Relaxed structures from a DFT study of these cases:
- P on Si's site with added H near the interface of HfO2/SiO2 on Si0.75Ge0.25(001) strained to Si
- P on Si's site near the interface of HfO2/SiO2 on Si0.75Ge0.25(001) strained to Si

They can include metastable forms and reference structures, such as a clean host or a free molecule. Learned potentials proposed many of the starting structures, and made any amorphous part.

A periodic cell (Ge22H5Hf33O130PSi99, charge +2), relaxed in HSE06:
290
Lattice="10.8885 0 0 0 10.8885 0 1.0626 -0.3853 38.1647" pbc="T T T"
O 2.849 2.768 0.142
Si 4.055 3.86 0.228
O 8.316 8.148 0.189
Si 9.487 9.273 0.204
Si 1.601 1.748 0.331
Si 2.006 7.064 0.284
Si 4.074 9.399 0.275
Si 7.212 6.987 0.403
Si 7.505 1.805 0.49
Si 9.141 3.57 0.494
Ge 2.834 0.061 1.544
Si 0.254 8.139 1.499
Si 8.525 0.057 1.633
Si 5.684 2.777 1.619
Si 3.08 5.513 1.632
Ge 5.588 8.183 1.625
Ge 8.308 5.392 1.737
Ge 0.065 2.753 1.765
Si 4.299 1.374 2.938
Ge 1.559 4.219 2.979
Si 9.818 6.792 2.955
Si 1.526 9.524 2.965
Ge 7.021 9.621 2.955
Si 6.922 4.098 3.135
Si 4.34 6.809 3.106
Si 9.769 1.295 3.175
Ge 2.927 2.74 4.34
Ge 8.404 8.164 4.327
Si 5.614 0.039 4.366
Si 8.354 2.722 4.417
Si 0.207 5.508 4.425
Si 2.918 8.204 4.358
Si 0.266 -0.043 4.46
Si 5.658 5.481 4.508
Si 6.977 1.375 5.727
Si 1.573 6.857 5.735
Si 1.587 1.371 5.795
Si 4.262 4.106 5.758
Si 9.745 4.099 5.769
Si 7.049 6.841 5.813
Si 4.289 9.545 5.762
Si 9.744 9.522 5.752
Si 2.965 0.042 7.149
Ge 8.36 0.018 7.1
Ge 5.605 2.713 7.117
Ge 2.921 5.485 7.131
Si 8.419 5.479 7.149
Ge 11.073 8.151 7.142
Si 0.21 2.734 7.156
Si 5.663 8.195 7.163
Si 9.725 1.368 8.514
Si 1.569 4.111 8.519
Ge 6.995 4.12 8.499
Si 4.319 6.808 8.536
Ge 1.565 9.568 8.52
Si 7.014 9.568 8.532
Si 4.293 1.37 8.566
Si 9.731 6.805 8.572
Si 5.671 0.028 9.922
Si 11.028 0.002 9.886
Ge 8.326 2.706 9.932
Si 2.948 2.777 9.886
Si 5.649 5.448 9.932
Si 11.129 5.461 9.901
Ge 2.963 8.172 9.927
Si 8.378 8.223 9.887
Si 1.539 1.391 11.107
Si 9.764 4.072 11.208
Si 6.961 6.899 11.212
Si 1.581 6.798 11.303
Si 4.375 9.541 11.269
Si 9.691 9.557 11.332
Si 6.997 1.321 11.401
Si 4.292 4.114 11.351
Ge 8.608 5.735 12.431
Ge 2.945 0.089 12.457
Ge 11.06 2.64 12.545
Si 11.131 8.205 12.641
P 5.59 2.663 12.743
Si 2.966 5.528 12.726
Si 8.322 -0.053 12.824
Ge 5.676 8.187 12.753
H 7.395 4.848 13.321
Ge 1.534 4.071 13.888
Si 1.656 9.606 13.865
Si 4.237 1.3 14.05
Si 9.774 1.291 14.053
Si 9.811 6.918 14.109
Si 4.212 6.931 14.188
Si 6.731 3.867 14.345
Ge 7.016 9.485 14.369
Si 2.632 2.531 15.239
Si 10.865 5.182 15.227
Si 0.553 0.167 15.295
Si 8.677 2.861 15.342
Si 3.241 8.79 15.368
Si 5.059 10.423 15.403
Si 5.727 5.744 15.5
Si 8.219 7.77 15.628
O 1.606 1.35 15.681
O 9.663 4.125 15.661
O 7.121 6.56 15.7
H 0.709 5.734 16.375
O 3.06 3.302 16.581
O 8.178 2.117 16.684
O 11.181 10.25 16.686
H 5.296 0.025 16.788
O 2.452 8.665 16.811
O 5.073 5.5 16.946
O 8.822 7.981 17.12
Si 1.247 9.365 17.692
O 6.48 3.579 17.904
Si 2.581 3.354 18.144
Si 7.838 2.716 18.173
O 1.063 3.965 18.221
O 10.039 5.884 18.157
Si 5.317 4.639 18.307
O 11.172 8.236 18.31
Si 9.756 7.46 18.378
O 9.22 3.463 18.595
O 2.649 1.863 18.714
O 3.837 4.169 18.791
Si 10.499 4.47 18.836
O 1.926 10.254 18.838
O 7.366 1.558 19.156
O 5.979 5.517 19.468
Si 2.046 0.743 19.709
O 8.992 7.728 19.786
O 11.44 1.265 20.061
O 6.642 10.084 20.133
Si 7.499 0.556 20.425
O 10.711 4.697 20.39
O 9.104 0.295 20.541
O 2.925 0.568 21.03
Si 6.393 5.175 21.009
Si 10.359 1.032 21.222
O 7.828 4.504 21.247
Si 9.189 7.984 21.392
Hf 5.985 8.81 21.489
O 5.273 4.158 21.611
O 6.392 6.662 21.662
O 10.374 8.933 21.719
O 7.07 1.197 21.824
O 3.242 5.752 21.828
Hf 9.705 4.456 22.031
O 4.142 8.217 21.983
O 10.016 2.414 22.06
O 9.303 6.571 22.224
O 7.857 8.574 22.205
O 2.857 3.137 22.336
O 1.552 7.699 22.302
Si 3.879 4.368 22.371
O 10.981 0.26 22.499
Si 3.015 7.19 22.521
O 5.383 10.271 22.754
Hf 3.144 1.03 22.962
O 11.279 4.807 23.316
Hf 0.689 9.223 23.282
O 2.579 9.951 23.437
Hf 7.577 6.654 23.509
Hf 6.573 0.845 23.721
O 4.891 1.945 23.755
O 1.57 1.807 23.868
O 3.829 4.607 24.018
O 6.47 5.023 23.981
Hf 10.425 1.529 24.132
O 8.854 4.866 24.104
O 8.398 1.985 24.172
O 3.353 7.224 24.192
O 5.874 7.626 24.192
Hf 1.837 3.821 24.348
Hf 4.426 9.204 24.312
O 11.462 7.82 24.814
Hf 10.424 6.028 24.909
O 10.638 10.598 24.901
O 8.735 7.444 24.954
O 6.21 10.152 25.07
O 3.702 0.327 25.219
Hf 7.489 3.61 25.183
Hf 5.037 5.924 25.151
O 11.002 3.061 25.421
O 1.376 5.478 25.624
O 6.572 1.676 25.706
Hf 4.535 2.19 25.888
O 2.707 2.996 26.053
O 5.577 4.01 26.081
Hf 2.151 7.312 26.177
O 3.703 8.771 26.198
O 6.697 6.263 26.482
O 3.752 6.028 26.668
O 8.601 9.762 26.691
O 9.785 5.989 26.778
Hf 6.815 -0.258 26.938
O 1.45 0.767 27.02
Hf 8.297 7.579 26.958
O 1.273 9.112 27.036
Hf 10.519 10.42 26.958
O 7.98 3.749 27.073
Hf 3.007 10.466 27.082
O 9.923 1.451 27.201
Hf 0.929 2.704 27.33
O 4.686 0.881 27.51
O 6.508 8.801 27.73
Hf 6.506 4.914 28.06
O 1.935 6.891 28.229
O 9.969 7.925 28.191
O 7.257 1.129 28.354
O 10.38 3.905 28.369
Hf 8.867 2.489 28.544
O 2.241 3.773 28.483
O 4.908 3.66 28.612
Hf 3.371 5.46 28.652
O 8.018 6.169 28.709
Hf 9.95 5.848 28.917
O 5.213 6.38 29.008
O 2.762 9.709 29.035
O 10.618 10.32 29.034
Hf 0.827 8.502 29.14
Hf 5.593 1.875 29.366
O 0.919 1.858 29.522
O 7.293 3.459 29.572
Hf 5.771 8.316 29.56
O 5.399 10.462 29.802
O 3.732 1.496 30.066
O 11.062 6.928 30.281
O 9.262 1.862 30.433
Hf 2.355 2.957 30.366
O 2.896 5.094 30.538
O 7.382 8.203 30.546
Hf 10.89 0.476 30.746
Hf 3.608 10.351 30.682
O 9.54 4.638 30.922
O 0.902 9.349 31.048
O 4.411 8.467 31.061
O 5.857 2.481 31.409
Hf 7.927 3.228 31.56
O 1.947 0.837 31.766
O 1.065 3.678 31.826
Si 10.585 4.485 32.131
Si 7.715 8.401 32.11
O 3.512 3.377 32.226
O 7.077 4.91 32.254
Hf 11.161 7.852 32.298
O 9.881 0.087 32.443
O 2.4 7.203 32.427
O 9.173 7.841 32.378
O 7.464 9.945 32.49
Hf 2.519 5.178 32.613
Si 4.83 2.588 32.673
O 7.819 1.702 32.812
O 11.243 5.8 32.781
O 6.508 7.581 32.924
O 3.22 9.831 32.864
Si 8.414 0.238 33.088
O 4.253 1.114 33.057
O 4.734 5.942 33.111
Hf 4.061 7.943 33.12
Si 2.747 0.463 33.151
O 9.782 3.572 33.244
Si 6.381 5.932 33.254
O 5.43 3.301 34.015
O 11.203 8.695 34.103
O 1.926 0.773 34.472
O 2.437 5.186 34.582
O 8.272 0.052 34.716
O 7.192 5.835 34.671
Si 9.99 3.418 34.894
O 3.427 7.598 34.988
O 11.513 2.872 35.257
O 8.809 2.485 35.449
O 9.275 7.447 35.431
O 3.492 2.517 35.521
Si 5.115 2.774 35.532
O 9.635 4.889 35.45
Si 10.771 8.117 35.527
Si 1.959 1.944 35.593
Si 8.495 6.044 35.619
Si 2.45 6.437 35.593
Si 7.812 1.226 35.713
O 6.203 1.555 35.679
O 11.841 6.973 35.918
O 5.446 3.76 36.8
O 10.816 9.193 36.786
O 1.869 1.248 37.061
O 2.862 5.858 37.071
O 7.877 5.978 37.127
O 8.112 0.764 37.231
H 5.794 9.589 37.241
H 10.714 3.636 37.354
O 4.011 7.927 37.993

A periodic cell (Ge22H5Hf33O130PSi99, charge +2), relaxed in HSE06:
290
Lattice="10.8885 0 0 0 10.8885 0 1.0626 -0.3853 38.1647" pbc="T T T"
O 2.85 2.756 0.145
Si 4.056 3.85 0.227
O 8.317 8.136 0.194
Si 9.486 9.263 0.205
Si 1.6 1.739 0.33
Si 2.006 7.056 0.282
Si 4.074 9.39 0.276
Si 7.211 6.976 0.404
Si 7.506 1.796 0.488
Si 9.14 3.562 0.494
Ge 2.832 0.051 1.546
Si 0.253 8.129 1.499
Si 8.525 0.048 1.632
Si 5.685 2.767 1.618
Si 3.08 5.504 1.628
Ge 5.587 8.174 1.627
Ge 8.304 5.38 1.739
Ge 0.064 2.742 1.766
Si 4.301 1.363 2.935
Ge 1.562 4.209 2.976
Si 9.817 6.78 2.953
Si 1.524 9.512 2.967
Ge 7.023 9.61 2.954
Si 6.92 4.083 3.139
Si 4.339 6.797 3.106
Si 9.769 1.283 3.176
Ge 2.929 2.728 4.336
Ge 8.406 8.154 4.327
Si 5.616 0.027 4.364
Si 8.353 2.705 4.421
Si 0.209 5.496 4.42
Si 2.915 8.189 4.359
Si 5.655 5.469 4.509
Si 0.262 10.832 4.464
Si 6.979 1.353 5.733
Si 1.564 6.847 5.737
Si 1.59 1.361 5.79
Si 4.255 4.097 5.759
Si 9.751 4.085 5.764
Si 7.05 6.829 5.811
Si 4.292 9.53 5.756
Si 9.74 9.509 5.759
Si 2.963 0.021 7.138
Ge 8.355 -0.007 7.118
Ge 5.606 2.705 7.11
Ge 2.906 5.471 7.133
Si 8.435 5.475 7.139
Si 0.211 2.718 7.154
Ge 11.065 8.136 7.153
Si 5.665 8.185 7.161
Si 4.306 1.341 8.548
Si 9.736 1.348 8.513
Si 1.544 4.113 8.529
Ge 7.03 4.091 8.478
Si 4.31 6.797 8.522
Ge 1.569 9.553 8.521
Si 9.726 6.793 8.59
Si 7.018 9.53 8.556
Si 2.902 2.717 9.849
Si 5.681 0.014 9.925
Si 11.027 -0.022 9.893
Ge 8.364 2.697 9.933
Si 11.087 5.43 9.938
Si 5.707 5.479 9.881
Ge 2.979 8.173 9.932
Si 8.359 8.175 9.935
Si 1.522 1.368 11.134
Si 4.503 3.897 11.136
Si 9.692 4.111 11.274
Si 1.521 6.848 11.28
Si 6.984 6.833 11.294
Si 9.679 9.544 11.343
Si 4.369 9.552 11.28
Si 7.035 1.301 11.383
H 3.924 4.926 12.233
Ge 2.947 0.093 12.485
Ge 11.026 2.647 12.53
P 5.696 2.674 12.737
Ge 8.323 5.465 12.677
Ge 5.668 8.197 12.747
Si 11.075 8.191 12.681
Si 8.341 -0.048 12.832
Si 2.737 5.767 12.952
Ge 1.487 4.053 13.918
Si 1.637 9.6 13.88
Si 4.274 1.343 14.032
Si 9.769 1.314 14.081
Si 6.944 4.091 14.126
Si 9.72 6.851 14.073
Si 4.234 7.019 14.277
Ge 7.022 9.497 14.37
Si 2.66 2.544 15.241
Si 0.555 0.181 15.306
Si 8.648 2.916 15.327
Si 10.835 5.204 15.259
Si 3.251 8.87 15.406
Si 5.086 10.482 15.406
Si 5.78 5.735 15.472
Si 8.235 7.793 15.645
O 1.649 1.342 15.652
O 9.691 4.115 15.738
O 7.086 6.647 15.8
H 0.73 5.777 16.365
O 3.056 3.312 16.587
O 8.113 2.161 16.651
O 11.191 10.285 16.71
H 5.338 0.094 16.784
O 2.473 8.718 16.846
O 5.089 5.404 16.885
O 8.861 8.031 17.124
Si 1.25 9.395 17.718
O 6.45 3.546 17.997
Si 2.567 3.377 18.147
Si 7.827 2.706 18.17
O 1.046 3.977 18.209
O 10.031 5.9 18.155
Si 5.301 4.639 18.305
O 11.192 8.248 18.326
Si 9.769 7.481 18.383
O 9.207 3.464 18.584
O 2.645 1.889 18.724
O 3.808 4.211 18.792
Si 10.48 4.476 18.825
O 1.921 10.279 18.87
O 7.41 1.506 19.126
O 5.951 5.557 19.45
Si 2.045 0.774 19.725
O 9.001 7.744 19.791
O 11.437 1.296 20.072
O 6.65 10.071 20.132
Si 7.511 0.541 20.421
O 10.697 4.697 20.38
O 9.115 0.279 20.563
O 2.929 0.593 21.04
Si 6.383 5.193 20.984
Si 10.36 1.04 21.231
O 7.819 4.522 21.223
Si 9.187 7.994 21.398
Hf 5.982 8.81 21.49
O 5.266 4.174 21.594
O 6.385 6.671 21.657
O 10.367 8.943 21.738
O 7.068 1.198 21.81
O 3.235 5.763 21.829
Hf 9.694 4.463 22.023
O 4.137 8.227 21.997
O 10.005 2.42 22.068
O 9.299 6.576 22.224
O 7.853 8.577 22.211
O 2.854 3.148 22.339
O 1.546 7.708 22.308
Si 3.877 4.379 22.366
O 10.995 0.274 22.504
Si 3.009 7.197 22.526
O 5.382 10.278 22.752
Hf 3.141 1.041 22.972
O 11.272 4.812 23.31
Hf 0.687 9.234 23.291
O 2.579 9.96 23.442
Hf 7.571 6.656 23.506
Hf 6.571 0.852 23.712
O 4.892 1.955 23.754
O 1.568 1.82 23.875
O 3.829 4.617 24.014
O 6.465 5.026 23.98
Hf 10.423 1.541 24.135
O 8.848 4.869 24.1
O 8.393 1.989 24.171
O 3.347 7.23 24.197
O 5.87 7.629 24.191
Hf 1.835 3.833 24.343
Hf 4.425 9.209 24.308
O 11.456 7.827 24.819
Hf 10.42 6.033 24.904
O 10.635 10.607 24.902
O 8.729 7.445 24.951
O 6.209 10.159 25.065
O 3.7 0.337 25.22
Hf 7.485 3.615 25.182
Hf 5.034 5.929 25.151
O 10.997 3.073 25.422
O 1.373 5.486 25.619
O 6.569 1.681 25.704
Hf 4.533 2.197 25.889
O 2.705 3.006 26.051
O 5.575 4.016 26.083
Hf 2.148 7.319 26.176
O 3.701 8.779 26.196
O 6.695 6.267 26.482
O 3.748 6.033 26.668
O 8.6 9.765 26.688
O 9.782 5.992 26.774
Hf 6.816 -0.253 26.932
O 1.448 0.774 27.019
Hf 8.295 7.582 26.955
O 1.271 9.118 27.036
Hf 10.518 10.426 26.957
O 7.978 3.753 27.073
Hf 3.007 10.472 27.082
O 9.922 1.456 27.199
Hf 0.928 2.711 27.326
O 4.684 0.887 27.511
O 6.506 8.807 27.728
Hf 6.504 4.917 28.058
O 1.932 6.895 28.229
O 9.967 7.928 28.189
O 7.256 1.132 28.351
O 10.378 3.909 28.368
Hf 8.865 2.493 28.542
O 2.239 3.777 28.482
O 4.905 3.663 28.613
Hf 3.368 5.465 28.651
O 8.016 6.171 28.708
Hf 9.948 5.852 28.914
O 5.21 6.385 29.007
O 2.76 9.712 29.035
O 10.615 10.324 29.034
Hf 0.825 8.505 29.139
Hf 5.592 1.877 29.364
O 0.916 1.862 29.522
O 7.291 3.461 29.572
Hf 5.77 8.32 29.558
O 5.398 10.465 29.802
O 3.73 1.498 30.066
O 11.058 6.931 30.28
O 9.259 1.863 30.433
Hf 2.354 2.96 30.363
O 2.893 5.097 30.537
O 7.38 8.204 30.544
Hf 10.888 0.479 30.745
Hf 3.607 10.354 30.681
O 9.537 4.638 30.924
O 0.9 9.351 31.047
O 4.41 8.469 31.061
O 5.856 2.481 31.409
Hf 7.925 3.228 31.558
O 1.945 0.838 31.766
O 1.065 3.679 31.826
Si 10.584 4.484 32.131
Si 7.713 8.402 32.108
O 3.511 3.379 32.224
O 7.075 4.91 32.255
Hf 11.158 7.852 32.295
O 9.88 0.088 32.442
O 2.398 7.204 32.427
O 9.171 7.843 32.378
O 7.462 9.946 32.488
Hf 2.517 5.179 32.61
Si 4.828 2.588 32.672
O 7.818 1.703 32.813
O 11.24 5.801 32.781
O 6.507 7.582 32.925
O 3.218 9.832 32.865
Si 8.412 0.239 33.086
O 4.25 1.115 33.058
O 4.733 5.942 33.11
Hf 4.059 7.944 33.118
Si 2.745 0.463 33.15
O 9.783 3.571 33.246
Si 6.38 5.933 33.252
O 5.427 3.3 34.015
O 11.201 8.692 34.104
O 1.924 0.772 34.472
O 2.436 5.183 34.581
O 8.272 0.049 34.714
O 7.19 5.834 34.671
Si 9.989 3.415 34.894
O 3.426 7.596 34.988
O 11.512 2.87 35.261
O 9.273 7.443 35.434
O 3.491 2.514 35.524
O 8.809 2.481 35.451
Si 5.114 2.77 35.53
O 9.633 4.886 35.453
Si 10.77 8.112 35.526
Si 1.958 1.941 35.593
Si 8.492 6.04 35.618
Si 2.45 6.434 35.59
Si 7.812 1.223 35.711
O 6.202 1.552 35.677
O 11.84 6.969 35.919
O 5.446 3.754 36.801
O 10.813 9.187 36.788
O 1.868 1.242 37.061
O 2.861 5.852 37.068
O 7.875 5.972 37.127
O 8.111 0.757 37.229
H 5.795 9.581 37.243
H 10.716 3.631 37.357
O 4.011 7.919 37.994

A periodic cell (Ge22H5Hf33O130PSi99, charge +1, net moment 1 μB), relaxed in HSE06:
290
Lattice="10.8885 0 0 0 10.8885 0 1.0626 -0.3853 38.1647" pbc="T T T"
O 2.857 2.746 0.124
Si 4.06 3.842 0.233
O 8.327 8.121 0.175
Si 9.491 9.253 0.211
Si 1.608 1.729 0.335
Si 2.013 7.048 0.289
Si 4.084 9.377 0.281
Si 7.217 6.968 0.41
Si 7.514 1.783 0.491
Si 9.148 3.548 0.497
Ge 2.84 0.039 1.547
Si 0.261 8.12 1.501
Si 8.529 0.035 1.637
Si 5.693 2.752 1.612
Si 3.081 5.494 1.634
Ge 5.596 8.165 1.635
Ge 8.312 5.368 1.74
Ge 0.074 2.734 1.77
Si 4.314 1.352 2.934
Ge 1.567 4.199 2.988
Si 9.826 6.768 2.955
Si 1.534 9.5 2.969
Ge 7.032 9.598 2.965
Si 6.928 4.064 3.135
Si 4.345 6.786 3.11
Si 9.778 1.27 3.178
Ge 2.95 2.721 4.336
Ge 8.416 8.137 4.332
Si 5.625 0.019 4.37
Si 8.363 2.693 4.424
Si 0.212 5.489 4.431
Si 2.923 8.181 4.366
Si 5.659 5.444 4.502
Si 0.275 10.821 4.464
Si 6.986 1.349 5.74
Si 1.576 6.837 5.748
Si 1.618 1.348 5.778
Si 4.261 4.089 5.775
Si 9.753 4.074 5.776
Si 7.058 6.793 5.797
Si 4.301 9.522 5.763
Si 9.756 9.495 5.758
Ge 8.369 -0.019 7.11
Si 0.256 2.716 7.133
Ge 5.617 2.7 7.125
Si 5.667 8.137 7.134
Si 2.982 0.027 7.151
Ge 2.912 5.465 7.156
Si 8.421 5.451 7.159
Ge 11.077 8.128 7.162
Si 9.787 1.343 8.466
Ge 6.999 4.098 8.523
Si 4.322 6.789 8.548
Ge 1.588 9.55 8.523
Si 7.029 9.47 8.5
Si 4.306 1.359 8.573
Si 1.561 4.093 8.556
Si 9.735 6.771 8.588
Si 5.687 -0.061 9.842
Si 11.051 -0.017 9.884
Ge 8.428 2.693 9.868
Si 2.962 2.771 9.915
Ge 2.969 8.163 9.949
Si 8.375 8.16 9.921
Si 5.652 5.448 9.956
Si 11.096 5.429 9.952
Si 7.217 1.102 11.145
Si 1.534 1.394 11.118
Si 9.694 4.096 11.284
Si 1.545 6.816 11.32
Si 6.981 6.839 11.275
Si 9.729 9.508 11.321
Si 4.385 9.55 11.278
Si 4.229 4.194 11.387
H 6.289 2.095 12.098
Ge 2.965 0.12 12.469
Ge 11.044 2.649 12.547
Ge 8.302 5.469 12.674
Si 2.925 5.592 12.748
Ge 5.683 8.191 12.747
Si 11.1 8.176 12.682
Si 8.386 -0.09 12.771
P 5.349 3.028 13.051
Ge 1.511 4.1 13.886
Si 1.634 9.639 13.87
Si 9.731 1.314 14.049
Si 4.175 1.364 14.121
Si 9.699 6.864 14.073
Si 6.921 4.197 14.226
Si 4.216 6.969 14.204
Ge 7.033 9.534 14.329
Si 10.836 5.21 15.223
Si 0.501 0.192 15.306
Si 2.547 2.549 15.274
Si 8.631 2.931 15.313
Si 3.248 8.839 15.354
Si 5.079 10.473 15.39
Si 5.789 5.843 15.514
Si 8.239 7.866 15.648
O 9.705 4.105 15.723
O 1.477 1.421 15.756
O 7.023 6.821 15.921
H 0.707 5.782 16.349
O 3.014 3.334 16.6
O 8.115 2.176 16.654
O 11.168 10.236 16.689
H 5.338 0.027 16.787
O 2.481 8.703 16.816
O 5.068 5.465 16.912
O 8.911 8.101 17.118
Si 1.265 9.384 17.684
O 6.432 3.566 17.996
Si 7.813 2.73 18.156
Si 2.551 3.404 18.155
O 1.03 3.999 18.24
O 10.012 5.927 18.158
Si 5.285 4.666 18.3
Si 9.786 7.515 18.372
O 11.227 8.249 18.359
O 9.184 3.494 18.598
O 2.642 1.923 18.754
O 3.797 4.234 18.803
Si 10.461 4.504 18.818
O 1.937 10.296 18.826
O 7.406 1.534 19.131
O 5.943 5.563 19.463
Si 2.036 0.774 19.702
O 9.008 7.768 19.788
O 11.422 1.275 20.06
O 6.635 10.092 20.133
Si 7.497 0.564 20.415
O 10.671 4.727 20.382
O 9.095 0.283 20.582
O 2.905 0.585 21.035
Si 6.367 5.195 20.989
Si 10.354 1.04 21.226
O 7.802 4.53 21.253
Si 9.18 8 21.392
Hf 5.975 8.815 21.472
O 5.254 4.173 21.603
O 6.365 6.673 21.668
O 7.047 1.219 21.807
O 3.226 5.77 21.833
O 10.35 8.952 21.762
Hf 9.685 4.468 22.016
O 4.133 8.236 22.025
O 10.006 2.423 22.065
O 9.29 6.584 22.227
O 7.837 8.579 22.202
O 2.837 3.155 22.339
O 1.539 7.716 22.313
Si 3.864 4.382 22.366
O 10.996 0.281 22.503
Si 2.999 7.202 22.533
O 5.384 10.276 22.746
Hf 3.125 1.044 22.955
O 11.261 4.816 23.315
Hf 0.68 9.242 23.296
O 2.573 9.967 23.446
Hf 7.561 6.655 23.501
Hf 6.561 0.857 23.702
O 4.876 1.951 23.748
O 1.562 1.823 23.879
O 3.819 4.617 24.016
O 6.455 5.025 23.985
Hf 10.416 1.546 24.127
O 8.838 4.876 24.108
O 8.387 1.994 24.169
O 3.335 7.228 24.204
O 5.863 7.625 24.207
Hf 1.825 3.835 24.344
Hf 4.422 9.208 24.301
O 11.448 7.833 24.824
Hf 10.411 6.039 24.902
O 10.627 10.614 24.902
O 8.718 7.45 24.951
O 6.205 10.162 25.061
O 3.696 0.336 25.227
Hf 7.479 3.618 25.181
Hf 5.026 5.928 25.154
O 10.989 3.072 25.424
O 1.362 5.49 25.622
O 6.559 1.684 25.698
Hf 4.523 2.195 25.882
O 2.697 3.009 26.053
O 5.567 4.015 26.089
Hf 2.141 7.321 26.176
O 3.695 8.779 26.195
O 6.688 6.268 26.488
O 3.74 6.033 26.671
O 8.595 9.768 26.689
O 9.773 5.996 26.774
Hf 6.81 -0.249 26.926
O 1.444 0.774 27.021
Hf 8.288 7.583 26.953
O 1.267 9.12 27.038
Hf 10.513 10.428 26.956
O 7.971 3.754 27.074
Hf 3.004 10.472 27.081
O 9.917 1.457 27.203
Hf 0.923 2.711 27.326
O 4.68 0.892 27.512
O 6.498 8.814 27.726
Hf 6.498 4.918 28.061
O 1.928 6.899 28.231
O 9.961 7.931 28.189
O 7.251 1.136 28.347
O 10.373 3.911 28.366
Hf 8.86 2.496 28.543
O 2.232 3.781 28.482
O 4.899 3.669 28.622
Hf 3.363 5.467 28.653
O 8.011 6.172 28.711
Hf 9.943 5.854 28.913
O 5.205 6.389 29.008
O 2.758 9.714 29.038
O 10.611 10.325 29.034
Hf 0.819 8.507 29.141
Hf 5.587 1.878 29.365
O 0.913 1.864 29.522
O 7.287 3.462 29.573
Hf 5.763 8.324 29.556
O 5.396 10.471 29.805
O 3.725 1.5 30.063
O 11.055 6.931 30.278
O 9.257 1.865 30.431
Hf 2.351 2.962 30.363
O 2.89 5.097 30.538
O 7.374 8.204 30.541
Hf 10.885 0.48 30.745
Hf 3.604 10.357 30.684
O 9.535 4.638 30.922
O 0.894 9.35 31.047
O 4.407 8.472 31.06
O 5.851 2.483 31.407
Hf 7.922 3.23 31.561
O 1.941 0.836 31.765
O 1.061 3.678 31.825
Si 10.58 4.483 32.132
Si 7.709 8.401 32.105
O 3.507 3.378 32.224
O 7.072 4.912 32.252
Hf 11.156 7.853 32.301
O 9.876 0.088 32.439
O 2.395 7.203 32.424
O 9.168 7.841 32.37
O 7.46 9.945 32.48
Hf 2.513 5.177 32.614
Si 4.825 2.587 32.673
O 7.812 1.7 32.804
O 11.237 5.8 32.779
O 6.505 7.582 32.923
O 3.212 9.829 32.863
O 4.247 1.11 33.046
Si 8.408 0.237 33.084
O 4.731 5.943 33.108
Hf 4.055 7.942 33.122
Si 2.74 0.462 33.151
O 9.778 3.569 33.242
Si 6.378 5.932 33.254
O 5.427 3.295 34.014
O 11.193 8.694 34.102
O 1.921 0.77 34.47
O 2.438 5.183 34.579
O 8.266 0.046 34.708
O 7.189 5.833 34.669
Si 9.988 3.412 34.896
O 3.421 7.594 34.984
O 11.512 2.866 35.251
O 8.806 2.476 35.439
O 9.63 4.883 35.446
O 9.27 7.44 35.423
O 3.491 2.511 35.51
Si 5.114 2.767 35.536
Si 10.765 8.111 35.53
Si 1.958 1.937 35.598
Si 8.49 6.038 35.624
Si 2.447 6.43 35.596
Si 7.812 1.217 35.715
O 6.202 1.547 35.673
O 11.835 6.961 35.902
O 5.447 3.752 36.799
O 10.817 9.181 36.788
O 1.872 1.238 37.059
O 2.858 5.85 37.067
O 7.873 5.968 37.127
O 8.121 0.748 37.223
H 5.804 9.566 37.245
H 10.715 3.608 37.353
O 4.026 7.902 37.986
